Relaxed structures: Cmcm CrB(010) on P21/m ZrTe3(001)

8 cells of CrB(010) on 3 of ZrTe3(001), with [001] along [100]; the film is strained by +2.5% and +2.1% in the plane and −0.9% along its normal. The learned potential PET-MAD placed the film on the substrate, for up to three pairs of terminations. DFT then relaxed up to 6 Å on each side of the interface, with the rest of the substrate held and the rest of the film rigid, and the same atoms of each slab alone.

The interface (48 B, 48 Cr, 36 Te and 12 Zr atoms), relaxed in r2SCAN+rVV10:
144
Lattice="0 5.9159 0 -11.915 0 0 0 0 43.2" pbc="T T F"
Te -10.919 0.997 7.072
Te -6.947 0.997 7.072
Te -2.975 0.997 7.072
Te -10.923 3.787 7.122
Te -6.951 3.787 7.122
Te -2.98 3.787 7.122
Zr -8.935 2.375 8.789
Zr -4.963 2.375 8.789
Zr -0.992 2.375 8.789
Te -8.936 5.337 9.934
Te -4.964 5.337 9.934
Te -0.993 5.337 9.934
Te -10.922 2.366 10.992
Te -6.95 2.366 10.992
Te -2.979 2.366 10.992
Zr -10.922 5.329 12.129
Zr -6.95 5.329 12.129
Zr -2.979 5.329 12.129
Te -8.936 3.914 13.795
Te -4.965 3.914 13.795
Te -0.993 3.914 13.795
Te -8.936 0.789 13.868
Te -4.965 0.789 13.868
Te -0.993 0.789 13.868
Te -10.922 2.373 17.17
Te -6.95 2.373 17.17
Te -2.979 2.373 17.17
Te -10.922 5.163 17.243
Te -6.95 5.163 17.243
Te -2.979 5.163 17.243
Zr -8.936 3.748 18.909
Zr -4.965 3.748 18.909
Zr -0.993 3.748 18.909
Te -9.015 0.791 20.066
Te -4.882 0.791 20.066
Te -0.989 0.79 20.115
Te -6.95 3.742 21.029
Te -10.947 3.743 21.126
Te -2.95 3.743 21.125
Zr -6.949 0.787 22.107
Zr -10.962 0.787 22.347
Zr -2.933 0.787 22.342
Te -8.846 2.273 23.838
Te -5.047 2.272 23.833
Te -8.845 5.215 23.838
Te -5.048 5.215 23.833
Te -0.987 2.297 24.053
Te -0.988 5.188 24.052
Cr -11.427 2.248 26.389
Cr -2.425 2.249 26.394
Cr -8.438 2.26 26.424
Cr -5.416 2.26 26.424
Cr -11.427 5.232 26.389
Cr -8.438 5.221 26.424
Cr -5.416 5.221 26.424
Cr -2.425 5.232 26.394
B -9.933 0.782 26.898
B -6.927 0.782 26.874
B -3.92 0.782 26.897
B -0.968 0.782 26.939
B -9.934 3.74 26.878
B -6.927 3.74 26.863
B -3.919 3.74 26.877
B -0.968 3.74 26.929
B -9.916 2.263 27.912
B -6.927 2.262 27.908
B -3.937 2.263 27.912
B -0.968 2.263 27.929
B -9.916 5.217 27.912
B -6.927 5.218 27.908
B -3.937 5.217 27.912
B -0.968 5.217 27.929
Cr -8.42 0.782 28.547
Cr -5.433 0.782 28.546
Cr -8.422 3.74 28.548
Cr -5.431 3.74 28.548
Cr -11.393 0.782 28.556
Cr -2.459 0.782 28.556
Cr -11.391 3.74 28.552
Cr -2.461 3.74 28.552
Cr -9.906 2.262 30.165
Cr -6.926 2.262 30.163
Cr -3.946 2.262 30.165
Cr -0.969 2.262 30.169
Cr -9.906 5.218 30.165
Cr -6.926 5.218 30.163
Cr -3.946 5.218 30.165
Cr -0.969 5.218 30.169
B -11.394 0.782 30.772
B -8.416 0.782 30.772
B -5.437 0.782 30.772
B -2.458 0.782 30.772
B -11.394 3.74 30.772
B -8.416 3.74 30.772
B -5.437 3.74 30.772
B -2.458 3.74 30.772
B -11.395 2.261 31.784
B -8.416 2.261 31.784
B -5.437 2.261 31.784
B -2.459 2.261 31.784
B -11.395 5.219 31.784
B -8.416 5.219 31.784
B -5.437 5.219 31.784
B -2.459 5.219 31.784
Cr -9.903 0.783 32.388
Cr -6.925 0.783 32.388
Cr -3.946 0.783 32.388
Cr -0.967 0.783 32.388
Cr -9.903 3.741 32.388
Cr -6.925 3.741 32.388
Cr -3.946 3.741 32.388
Cr -0.967 3.741 32.388
Cr -11.393 2.261 33.998
Cr -8.414 2.261 33.998
Cr -5.436 2.261 33.998
Cr -2.457 2.261 33.998
Cr -11.393 5.219 33.998
Cr -8.414 5.219 33.998
Cr -5.436 5.219 33.998
Cr -2.457 5.219 33.998
B -9.905 0.782 34.615
B -6.927 0.782 34.615
B -3.948 0.782 34.615
B -0.969 0.782 34.615
B -9.905 3.74 34.615
B -6.927 3.74 34.615
B -3.948 3.74 34.615
B -0.969 3.74 34.615
B -9.904 2.261 35.698
B -6.925 2.261 35.698
B -3.946 2.261 35.698
B -0.968 2.261 35.698
B -9.904 5.22 35.698
B -6.925 5.22 35.698
B -3.946 5.22 35.698
B -0.968 5.22 35.698
Cr -11.393 0.782 36.108
Cr -8.415 0.782 36.108
Cr -5.436 0.782 36.108
Cr -2.457 0.782 36.108
Cr -11.393 3.74 36.108
Cr -8.415 3.74 36.108
Cr -5.436 3.74 36.108
Cr -2.457 3.74 36.108

The strained slab of Cmcm CrB(010) alone (48 B and 48 Cr atoms), relaxed in r2SCAN+rVV10:
96
Lattice="0 5.9159 0 -11.915 0 0 0 0 23.04" pbc="T T F"
Cr -11.389 2.257 6.711
Cr -8.41 2.257 6.711
Cr -5.431 2.257 6.711
Cr -2.453 2.257 6.711
Cr -11.389 5.215 6.711
Cr -8.41 5.215 6.711
Cr -5.431 5.215 6.711
Cr -2.453 5.215 6.711
B -9.899 0.779 7.075
B -6.921 0.779 7.075
B -3.942 0.778 7.075
B -0.963 0.779 7.075
B -9.899 3.736 7.075
B -6.921 3.736 7.075
B -3.942 3.736 7.075
B -0.963 3.736 7.075
B -9.9 2.257 8.165
B -6.921 2.257 8.165
B -3.942 2.257 8.165
B -0.963 2.257 8.165
B -9.9 5.215 8.165
B -6.921 5.215 8.165
B -3.942 5.215 8.165
B -0.963 5.215 8.165
Cr -11.389 0.778 8.801
Cr -8.41 0.778 8.801
Cr -5.431 0.778 8.801
Cr -2.453 0.778 8.801
Cr -11.389 3.736 8.801
Cr -8.41 3.736 8.801
Cr -5.431 3.736 8.801
Cr -2.453 3.736 8.801
Cr -9.899 2.257 10.41
Cr -6.921 2.257 10.41
Cr -3.942 2.257 10.41
Cr -0.963 2.257 10.41
Cr -9.899 5.215 10.41
Cr -6.921 5.215 10.41
Cr -3.942 5.215 10.41
Cr -0.963 5.215 10.41
B -11.389 0.778 11.016
B -8.41 0.778 11.016
B -5.431 0.778 11.016
B -2.453 0.778 11.016
B -11.389 3.736 11.016
B -8.41 3.736 11.016
B -5.431 3.736 11.016
B -2.453 3.736 11.016
B -11.389 2.257 12.028
B -8.411 2.257 12.028
B -5.432 2.257 12.028
B -2.453 2.257 12.028
B -11.389 5.215 12.028
B -8.411 5.215 12.028
B -5.432 5.215 12.028
B -2.453 5.215 12.028
Cr -9.898 0.779 12.632
Cr -6.919 0.779 12.632
Cr -3.94 0.779 12.632
Cr -0.962 0.779 12.632
Cr -9.898 3.737 12.632
Cr -6.919 3.737 12.632
Cr -3.94 3.737 12.632
Cr -0.962 3.737 12.632
Cr -11.388 2.257 14.242
Cr -8.409 2.257 14.242
Cr -5.43 2.257 14.242
Cr -2.451 2.257 14.242
Cr -11.388 5.215 14.242
Cr -8.409 5.215 14.242
Cr -5.43 5.215 14.242
Cr -2.451 5.215 14.242
B -9.9 0.779 14.859
B -6.921 0.779 14.859
B -3.942 0.779 14.859
B -0.964 0.779 14.859
B -9.9 3.737 14.859
B -6.921 3.737 14.859
B -3.942 3.737 14.859
B -0.964 3.737 14.859
B -9.899 2.258 15.942
B -6.92 2.258 15.942
B -3.941 2.258 15.942
B -0.962 2.258 15.942
B -9.899 5.216 15.942
B -6.92 5.216 15.942
B -3.941 5.216 15.942
B -0.962 5.216 15.942
Cr -11.388 0.779 16.352
Cr -8.409 0.779 16.352
Cr -5.43 0.779 16.352
Cr -2.452 0.779 16.352
Cr -11.388 3.737 16.352
Cr -8.409 3.737 16.352
Cr -5.43 3.737 16.352
Cr -2.452 3.737 16.352

The interface (48 B, 48 Cr, 36 Te and 12 Zr atoms), relaxed in r2SCAN+rVV10:
144
Lattice="0 5.9159 0 -11.915 0 0 0 0 43.2" pbc="T T F"
Te -10.919 0.997 6.905
Te -6.947 0.997 6.905
Te -2.975 0.997 6.905
Te -10.923 3.787 6.954
Te -6.951 3.787 6.954
Te -2.98 3.787 6.954
Zr -8.935 2.375 8.621
Zr -4.963 2.375 8.621
Zr -0.992 2.375 8.621
Te -8.936 5.337 9.766
Te -4.964 5.337 9.766
Te -0.993 5.337 9.766
Te -10.922 2.366 10.825
Te -6.95 2.366 10.825
Te -2.979 2.366 10.825
Zr -10.922 5.329 11.962
Zr -6.95 5.329 11.962
Zr -2.979 5.329 11.962
Te -8.936 3.914 13.627
Te -4.965 3.914 13.627
Te -0.993 3.914 13.627
Te -8.936 0.789 13.7
Te -4.965 0.789 13.7
Te -0.993 0.789 13.7
Te -10.922 2.373 17.002
Te -6.95 2.373 17.002
Te -2.979 2.373 17.002
Te -10.922 5.163 17.075
Te -6.95 5.163 17.075
Te -2.979 5.163 17.075
Zr -8.936 3.748 18.741
Zr -4.965 3.748 18.741
Zr -0.993 3.748 18.741
Te -4.963 0.794 19.832
Te -8.988 0.793 19.932
Te -0.941 0.793 19.932
Te -6.948 3.747 20.892
Te -2.982 3.747 20.893
Te -10.923 3.747 20.988
Zr -6.918 0.795 21.996
Zr -3.012 0.795 21.998
Zr -10.923 0.795 22.21
Te -4.966 2.284 23.671
Te -4.966 5.22 23.67
Te -8.773 2.283 23.759
Te -1.155 2.283 23.762
Te -8.773 5.222 23.758
Te -1.155 5.221 23.761
B -6.489 3.754 26.139
B -3.453 3.754 26.139
B -9.472 0.797 26.213
B -6.489 0.796 26.155
B -3.454 0.796 26.155
B -0.472 0.797 26.214
B -9.477 3.755 26.24
B -0.467 3.755 26.242
Cr -8.008 2.272 26.444
Cr -4.971 2.276 26.391
Cr -1.936 2.272 26.445
Cr -8.007 5.237 26.444
Cr -4.971 5.233 26.391
Cr -1.936 5.237 26.445
Cr -10.93 2.275 26.572
Cr -10.93 5.235 26.571
Cr -6.462 0.797 28.207
Cr -3.481 0.797 28.208
Cr -6.463 3.755 28.201
Cr -3.481 3.755 28.201
Cr -9.436 0.797 28.261
Cr -0.507 0.797 28.262
Cr -9.435 3.755 28.265
Cr -0.508 3.755 28.266
B -10.929 2.277 28.821
B -7.94 2.276 28.781
B -4.972 2.276 28.754
B -2.003 2.276 28.782
B -10.929 5.233 28.821
B -7.94 5.234 28.781
B -4.972 5.234 28.754
B -2.003 5.234 28.782
B -10.929 0.797 29.84
B -7.934 0.797 29.814
B -4.972 0.797 29.792
B -2.009 0.797 29.814
B -10.929 3.755 29.843
B -7.934 3.755 29.814
B -4.972 3.755 29.788
B -2.01 3.755 29.814
Cr -9.427 2.275 30.442
Cr -6.451 2.277 30.426
Cr -3.493 2.277 30.426
Cr -0.516 2.275 30.442
Cr -9.427 5.235 30.442
Cr -6.451 5.233 30.426
Cr -3.493 5.233 30.426
Cr -0.516 5.235 30.442
Cr -10.929 0.797 32.049
Cr -7.95 0.797 32.049
Cr -4.971 0.797 32.049
Cr -1.993 0.797 32.049
Cr -10.929 3.755 32.049
Cr -7.95 3.755 32.049
Cr -4.971 3.755 32.049
Cr -1.993 3.755 32.049
B -9.44 2.276 32.649
B -6.461 2.276 32.649
B -3.483 2.276 32.649
B -0.504 2.276 32.649
B -9.44 5.234 32.649
B -6.461 5.234 32.649
B -3.483 5.234 32.649
B -0.504 5.234 32.649
B -9.441 0.797 33.709
B -6.462 0.797 33.709
B -3.483 0.797 33.709
B -0.504 0.797 33.709
B -9.441 3.755 33.709
B -6.462 3.755 33.709
B -3.483 3.755 33.709
B -0.504 3.755 33.709
Cr -10.928 2.276 34.236
Cr -7.949 2.276 34.236
Cr -4.971 2.276 34.236
Cr -1.992 2.276 34.236
Cr -10.928 5.234 34.236
Cr -7.949 5.234 34.236
Cr -4.971 5.234 34.236
Cr -1.992 5.234 34.236
Cr -9.44 0.797 35.969
Cr -6.461 0.797 35.969
Cr -3.483 0.797 35.969
Cr -0.504 0.797 35.969
Cr -9.44 3.756 35.969
Cr -6.461 3.756 35.969
Cr -3.483 3.756 35.969
Cr -0.504 3.756 35.969
B -10.929 2.276 36.297
B -7.951 2.276 36.297
B -4.972 2.276 36.297
B -1.993 2.276 36.297
B -10.929 5.234 36.297
B -7.951 5.234 36.297
B -4.972 5.234 36.297
B -1.993 5.234 36.297

The strained slab of Cmcm CrB(010) alone (48 B and 48 Cr atoms), relaxed in r2SCAN+rVV10:
96
Lattice="0 5.9159 0 -11.915 0 0 0 0 24" pbc="T T F"
B -9.439 0.801 6.903
B -6.46 0.801 6.903
B -3.482 0.801 6.903
B -0.503 0.801 6.903
B -9.439 3.759 6.903
B -6.46 3.759 6.903
B -3.482 3.759 6.903
B -0.503 3.759 6.903
Cr -10.928 2.28 7.292
Cr -7.95 2.28 7.292
Cr -4.971 2.28 7.292
Cr -1.992 2.28 7.292
Cr -10.928 5.238 7.292
Cr -7.95 5.238 7.292
Cr -4.971 5.238 7.292
Cr -1.992 5.238 7.292
Cr -9.439 0.8 8.985
Cr -6.46 0.8 8.985
Cr -3.481 0.8 8.985
Cr -0.502 0.8 8.985
Cr -9.439 3.758 8.985
Cr -6.46 3.758 8.985
Cr -3.481 3.758 8.985
Cr -0.502 3.758 8.985
B -10.928 2.279 9.556
B -7.949 2.279 9.556
B -4.971 2.279 9.556
B -1.992 2.279 9.556
B -10.928 5.237 9.556
B -7.949 5.237 9.556
B -4.971 5.237 9.556
B -1.992 5.237 9.556
B -10.928 0.8 10.581
B -7.949 0.8 10.581
B -4.971 0.8 10.581
B -1.992 0.8 10.581
B -10.928 3.758 10.581
B -7.949 3.758 10.581
B -4.971 3.758 10.581
B -1.992 3.758 10.581
Cr -9.439 2.279 11.189
Cr -6.46 2.279 11.189
Cr -3.481 2.279 11.189
Cr -0.502 2.279 11.189
Cr -9.439 5.237 11.189
Cr -6.46 5.237 11.189
Cr -3.481 5.237 11.189
Cr -0.502 5.237 11.189
Cr -10.928 0.8 12.81
Cr -7.949 0.8 12.81
Cr -4.97 0.8 12.81
Cr -1.992 0.8 12.81
Cr -10.928 3.758 12.81
Cr -7.949 3.758 12.81
Cr -4.97 3.758 12.81
Cr -1.992 3.758 12.81
B -9.439 2.28 13.41
B -6.46 2.28 13.41
B -3.482 2.28 13.41
B -0.503 2.28 13.41
B -9.439 5.238 13.41
B -6.46 5.238 13.41
B -3.482 5.238 13.41
B -0.503 5.238 13.41
B -9.439 0.8 14.469
B -6.461 0.8 14.469
B -3.482 0.8 14.469
B -0.503 0.8 14.469
B -9.439 3.758 14.469
B -6.461 3.758 14.469
B -3.482 3.758 14.469
B -0.503 3.758 14.469
Cr -10.927 2.279 14.996
Cr -7.948 2.279 14.996
Cr -4.97 2.279 14.996
Cr -1.991 2.279 14.996
Cr -10.927 5.237 14.996
Cr -7.948 5.237 14.996
Cr -4.97 5.237 14.996
Cr -1.991 5.237 14.996
Cr -9.439 0.801 16.73
Cr -6.46 0.801 16.73
Cr -3.482 0.801 16.73
Cr -0.503 0.801 16.73
Cr -9.439 3.759 16.73
Cr -6.46 3.759 16.73
Cr -3.482 3.759 16.73
Cr -0.503 3.759 16.73
B -10.928 2.28 17.058
B -7.949 2.28 17.058
B -4.971 2.28 17.058
B -1.992 2.28 17.058
B -10.928 5.238 17.058
B -7.949 5.238 17.058
B -4.971 5.238 17.058
B -1.992 5.238 17.058
